Relaxed crystal structures

Sc3HfN (P3m1), relaxed in r2SCAN:
{"group": "P3m1", "cell": {"a": 3.231, "c": 10.661}, "sites": [["N", "1a", 0, 0, 0], ["Hf", "1b", "1/3", "2/3", 0.1217], ["Sc", "1c", "2/3", "1/3", 0.3677], ["Sc", "1b", "1/3", "2/3", 0.6186], ["Sc", "1c", "2/3", "1/3", 0.8873]]}

Sc3HfN (P-3m1), relaxed in r2SCAN:
{"group": "P-3m1", "cell": {"a": 3.216, "c": 21.079}, "sites": [["Sc", "1a", 0, 0, 0], ["N", "2d", "1/3", "2/3", 0.9369], ["Sc", "2d", "1/3", "2/3", 0.1186], ["Sc", "2c", 0, 0, 0.2564], ["Hf", "2d", "1/3", "2/3", 0.3759], ["Sc", "1b", 0, 0, 0.5]]}

MgHf3N (P-3m1), relaxed in r2SCAN:
{"group": "P-3m1", "cell": {"a": 3.22, "c": 20.311}, "sites": [["Mg", "2d", "1/3", "2/3", 0.0631], ["Hf", "2d", "1/3", "2/3", 0.812], ["N", "2c", 0, 0, 0.248], ["Hf", "2d", "1/3", "2/3", 0.3119], ["Hf", "2d", "1/3", "2/3", 0.5613]]}

Sc3ZrN (R3m), relaxed in r2SCAN:
{"group": "R3m", "cell": {"a": 3.22, "c": 63.82}, "sites": [["Sc", "3a", 0, 0, 0], ["N", "3a", 0, 0, 0.6875], ["Sc", "3a", 0, 0, 0.3727], ["Zr", "3a", 0, 0, 0.0838], ["Sc", "3a", 0, 0, 0.458], ["Zr", "3a", 0, 0, 0.8334], ["Sc", "3a", 0, 0, 0.5403], ["Sc", "3a", 0, 0, 0.916], ["Sc", "3a", 0, 0, 0.6274], ["N", "3a", 0, 0, 0.3127]]}

Sc3HfN (R-3m), relaxed in r2SCAN:
{"group": "R-3m", "cell": {"a": 3.224, "c": 126.101}, "sites": [["Sc", "6c", 0, 0, 0.3452], ["N", "6c", 0, 0, 0.021], ["Sc", "6c", 0, 0, 0.6984], ["N", "6c", 0, 0, 0.3754], ["Sc", "6c", 0, 0, 0.0515], ["Sc", "6c", 0, 0, 0.7409], ["Sc", "6c", 0, 0, 0.0952], ["Sc", "6c", 0, 0, 0.7834], ["Hf", "6c", 0, 0, 0.1369], ["Hf", "6c", 0, 0, 0.8234]]}

Sc3ZrN (R-3m), relaxed in r2SCAN:
{"group": "R-3m", "cell": {"a": 3.235, "c": 63.671}, "sites": [["Sc", "6c", 0, 0, 0.6898], ["N", "6c", 0, 0, 0.3746], ["Sc", "6c", 0, 0, 0.0615], ["Sc", "6c", 0, 0, 0.7723], ["Zr", "6c", 0, 0, 0.1467]]}

Sc3HfN (P63/mmc), relaxed in r2SCAN:
{"group": "P6_3/mmc", "cell": {"a": 3.221, "c": 41.993}, "sites": [["Sc", "2a", 0, 0, 0], ["N", "4f", "1/3", "2/3", 0.9684], ["Sc", "4f", "1/3", "2/3", 0.0595], ["Sc", "4e", 0, 0, 0.1287], ["Hf", "4f", "1/3", "2/3", 0.1889], ["Sc", "2b", 0, 0, 0.25]]}

Sc3ZrN (P63/mmc), relaxed in r2SCAN:
{"group": "P6_3/mmc", "cell": {"a": 3.226, "c": 42.404}, "sites": [["Sc", "2a", 0, 0, 0], ["N", "4f", "1/3", "2/3", 0.9687], ["Sc", "4f", "1/3", "2/3", 0.0591], ["Sc", "4e", 0, 0, 0.1268], ["Zr", "4f", "1/3", "2/3", 0.1881], ["Sc", "2b", 0, 0, 0.25]]}

Sc3ZrN (R-3m), relaxed in r2SCAN:
{"group": "R-3m", "cell": {"a": 3.234, "c": 126.739}, "sites": [["Sc", "6c", 0, 0, 0.345], ["N", "6c", 0, 0, 0.6872], ["Sc", "6c", 0, 0, 0.0314], ["N", "6c", 0, 0, 0.3749], ["Sc", "6c", 0, 0, 0.7176], ["Sc", "6c", 0, 0, 0.0735], ["Sc", "6c", 0, 0, 0.7611], ["Sc", "6c", 0, 0, 0.1158], ["Zr", "6c", 0, 0, 0.8029], ["Zr", "6c", 0, 0, 0.1566]]}

Sc3ZrN (Pm-3m), relaxed in r2SCAN:
{"group": "Pm-3m", "cell": {"a": 4.574}, "sites": [["Sc", "3c", 0, 0.5, 0.5], ["Zr", "1a", 0, 0, 0], ["N", "1b", 0.5, 0.5, 0.5]]}
